Relaxed crystal structures

Mg3TaON3 (R3m), relaxed in r2SCAN:
{"group": "R3m", "cell": {"a": 6.089, "c": 7.46}, "sites": [["Ta", "3a", 0, 0, 0.025], ["Mg", "9b", 0.5015, 0.4985, 0.0052], ["N", "9b", 0.5038, 0.4962, 0.4979], ["O", "3a", 0, 0, 0.505]]}

Mg6Hf2N6ClF (Fm-3m), relaxed in r2SCAN:
{"group": "Fm-3m", "cell": {"a": 8.952}, "sites": [["Mg", "24e", 0.2589, 0, 0], ["Hf", "8c", 0.25, 0.25, 0.25], ["N", "24d", 0, 0.25, 0.25], ["Cl", "4a", 0, 0, 0], ["F", "4b", 0.5, 0.5, 0.5]]}

LiMg2TaN3F (Amm2), relaxed in r2SCAN:
{"group": "Amm2", "cell": {"a": 4.264, "b": 6.064, "c": 6.072}, "sites": [["Li", "2a", 0, 0, 0], ["Mg", "4e", 0.5, 0.2456, 0.2507], ["Ta", "2a", 0, 0, 0.5277], ["N", "2b", 0.5, 0, 0.4985], ["N", "4d", 0, 0.2453, 0.7421], ["F", "2b", 0.5, 0, 0.0018]]}

CaMg5Ta2O2N6 (Pm), relaxed in r2SCAN:
{"group": "Pm", "cell": {"a": 6.256, "b": 6.249, "c": 4.351, "beta": 89.93}, "sites": [["Ca", "1a", 0, 0, 0], ["Mg", "1b", 0.4974, 0.5, -0.0013], ["Mg", "2c", 0.2492, 0.2523, 0.5031], ["Mg", "2c", 0.7388, 0.2567, 0.5027], ["Ta", "1a", 0.5176, 0, 0.0227], ["Ta", "1b", 0.0264, 0.5, 0.0214], ["N", "2c", 0.2403, 0.2711, 0.9985], ["N", "2c", 0.7199, 0.243, 0.9985], ["N", "1a", 0.486, 0, 0.4855], ["N", "1b", 0.9901, 0.5, 0.4852], ["O", "1a", 0.9966, 0, 0.5007], ["O", "1b", 0.4959, 0.5, 0.5016]]}

CaMg5Ta2O2N6 (P4bm), relaxed in r2SCAN:
{"group": "P4bm", "cell": {"a": 8.844, "c": 4.348}, "sites": [["Ca", "2a", 0, 0, 0], ["Mg", "2b", 0.5, 0, 0.9973], ["Mg", "8d", 0.2548, 0.0035, 0.5024], ["Ta", "4c", 0.2673, 0.7673, 0.021], ["N", "8d", 0.2592, 0.9899, 0.9982], ["N", "4c", 0.2492, 0.7492, 0.4851], ["O", "2a", 0, 0, 0.5005], ["O", "2b", 0.5, 0, 0.5009]]}

CaMg5Ta2O2N6 (Cm), no spin, relaxed in r2SCAN:
{"group": "Im", "cell": {"a": 6.289, "b": 6.273, "c": 17.245, "beta": 89.97}, "sites": [["Ca", "2a", 0, 0, 0.998], ["Ca", "2a", 0.0002, 0, 0.251], ["Mg", "2a", 0.9983, 0, 0.4999], ["Mg", "2a", 0.9982, 0, 0.7491], ["Mg", "4b", 0.2477, 0.2512, 0.125], ["Mg", "4b", 0.7407, 0.2573, 0.1249], ["Mg", "4b", 0.2433, 0.247, 0.376], ["Mg", "4b", 0.7441, 0.2536, 0.3739], ["Ta", "2a", 0.5187, 0, 0.0043], ["Ta", "2a", 0.5188, 0, 0.2526], ["Ta", "2a", 0.5298, 0, 0.5021], ["Ta", "2a", 0.53, 0, 0.7528], ["N", "4b", 0.2391, 0.2704, 0.9991], ["N", "4b", 0.7197, 0.2397, 0.9998], ["N", "4b", 0.2394, 0.2702, 0.2494], ["N", "4b", 0.7196, 0.2395, 0.2489], ["N", "2a", 0.4851, 0, 0.1227], ["N", "2a", 0.4875, 0, 0.3738], ["N", "2a", 0.4903, 0, 0.6223], ["N", "2a", 0.4878, 0, 0.871], ["O", "2a", 0.9985, 0, 0.1246], ["O", "2a", 0.9976, 0, 0.3808], ["O", "2a", 0.9969, 0, 0.6248], ["O", "2a", 0.9979, 0, 0.8685]]}

CaMg5Ta2O2N6 (Pc), no spin, relaxed in r2SCAN:
{"group": "Pc", "cell": {"a": 7.609, "b": 6.181, "c": 8.865, "beta": 125.55}, "sites": [["Ca", "2a", 0.25, 0.7445, 0.375], ["Mg", "2a", 0.2471, 0.2491, 0.3716], ["Mg", "2a", 0.4998, -0.0026, 0.2453], ["Mg", "2a", 0.7459, 0.2451, 0.6214], ["Mg", "2a", 0.7508, 0.7506, 0.6228], ["Mg", "2a", -0.0006, 0.4968, 0.4946], ["Ta", "2a", 0.0147, 0.0041, 0.0184], ["Ta", "2a", 0.5288, 0.4952, 0.2756], ["N", "2a", 0.2314, 0.7634, 0.1035], ["N", "2a", 0.235, 0.2436, 0.1232], ["N", "2a", 0.9852, 0.0023, 0.2241], ["N", "2a", 0.7372, 0.254, 0.3612], ["N", "2a", 0.7374, 0.7406, 0.363], ["N", "2a", 0.5071, 0.4896, 0.4855], ["O", "2a", 0.5094, 0.0076, 0.5025], ["O", "2a", 0.987, 0.5111, 0.7416]]}

CaMg5Ta2O2N6 (Pc), relaxed in r2SCAN:
{"group": "Pc", "cell": {"a": 7.61, "b": 6.181, "c": 8.865, "beta": 125.55}, "sites": [["Ca", "2a", 0.25, 0.7445, 0.375], ["Mg", "2a", 0.2469, 0.2491, 0.3716], ["Mg", "2a", 0.4997, -0.0026, 0.2453], ["Mg", "2a", 0.7459, 0.2451, 0.6214], ["Mg", "2a", 0.7508, 0.7506, 0.6228], ["Mg", "2a", -0.0006, 0.4968, 0.4946], ["Ta", "2a", 0.0147, 0.0042, 0.0184], ["Ta", "2a", 0.5288, 0.4952, 0.2756], ["N", "2a", 0.2313, 0.7635, 0.1035], ["N", "2a", 0.2349, 0.2437, 0.1232], ["N", "2a", 0.9852, 0.0023, 0.2242], ["N", "2a", 0.7371, 0.254, 0.3612], ["N", "2a", 0.7374, 0.7406, 0.363], ["N", "2a", 0.5071, 0.4895, 0.4856], ["O", "2a", 0.5094, 0.0076, 0.5026], ["O", "2a", 0.9871, 0.5112, 0.7417]]}

CaMg5Ta2O2N6 (Pc), relaxed in PBEsol:
{"group": "Pc", "cell": {"a": 7.596, "b": 6.167, "c": 8.86, "beta": 125.68}, "sites": [["Ca", "2a", 0.25, 0.745, 0.375], ["Mg", "2a", 0.2474, 0.2487, 0.3714], ["Mg", "2a", 0.4994, -0.0023, 0.2454], ["Mg", "2a", 0.7471, 0.2462, 0.6214], ["Mg", "2a", 0.7503, 0.7508, 0.6224], ["Mg", "2a", -0.0008, 0.4973, 0.4949], ["Ta", "2a", 0.0126, 0.0031, 0.0165], ["Ta", "2a", 0.526, 0.496, 0.2734], ["N", "2a", 0.2332, 0.7616, 0.1051], ["N", "2a", 0.2359, 0.244, 0.1225], ["N", "2a", 0.9868, 0.0021, 0.225], ["N", "2a", 0.7383, 0.2532, 0.3616], ["N", "2a", 0.7381, 0.7414, 0.3629], ["N", "2a", 0.5068, 0.4905, 0.4851], ["O", "2a", 0.5091, 0.0078, 0.5021], ["O", "2a", 0.9876, 0.511, 0.7417]]}

CaMg5Ta2O2N6 (P1), relaxed in r2SCAN:
{"group": "P1", "cell": {"a": 6.191, "b": 7.657, "c": 7.661, "alpha": 109.58, "beta": 89.98, "gamma": 90.06}, "sites": [["Ca", "1a", 0, 0, 0], ["Ca", "1a", 0.2514, 0.8685, 0.6339], ["Mg", "1a", 0.2515, 0.3746, 0.1379], ["Mg", "1a", 0.5008, 0.2405, 0.764], ["Mg", "1a", 0.5009, 0.4948, 0.5027], ["Mg", "1a", 0.5016, 0.7396, 0.2597], ["Mg", "1a", 0.5035, 0.0002, 0.0081], ["Mg", "1a", 0.7446, 0.8694, 0.632], ["Mg", "1a", 0.7451, 0.3759, 0.1399], ["Mg", "1a", 0.9971, 0.2423, 0.7613], ["Mg", "1a", 0.9981, 0.4948, 0.504], ["Mg", "1a", 0.9993, 0.7387, 0.2606], ["Ta", "1a", 0.2489, 0.5933, 0.8684], ["Ta", "1a", 0.2638, 0.1079, 0.3682], ["Ta", "1a", 0.7474, 0.596, 0.8646], ["Ta", "1a", 0.7603, 0.1032, 0.3723], ["O", "1a", 0.2501, 0.6093, 0.3746], ["O", "1a", 0.2624, 0.1407, 0.8929], ["O", "1a", 0.7367, 0.1255, 0.8791], ["O", "1a", 0.7471, 0.6223, 0.3878], ["N", "1a", 0.2515, 0.3793, 0.6468], ["N", "1a", 0.257, 0.8826, 0.1554], ["N", "1a", 0.4957, 0.2421, 0.2714], ["N", "1a", 0.5004, 0.5063, 0.006], ["N", "1a", 0.5011, 0.0129, 0.5037], ["N", "1a", 0.5053, 0.7355, 0.7779], ["N", "1a", 0.7462, 0.8818, 0.1546], ["N", "1a", 0.7466, 0.3786, 0.6459], ["N", "1a", 0.9904, 0.0102, 0.5066], ["N", "1a", 0.9962, 0.7208, 0.7658], ["N", "1a", 0.9955, 0.2452, 0.2804], ["N", "1a", 1, 0.5041, 0.0057]]}
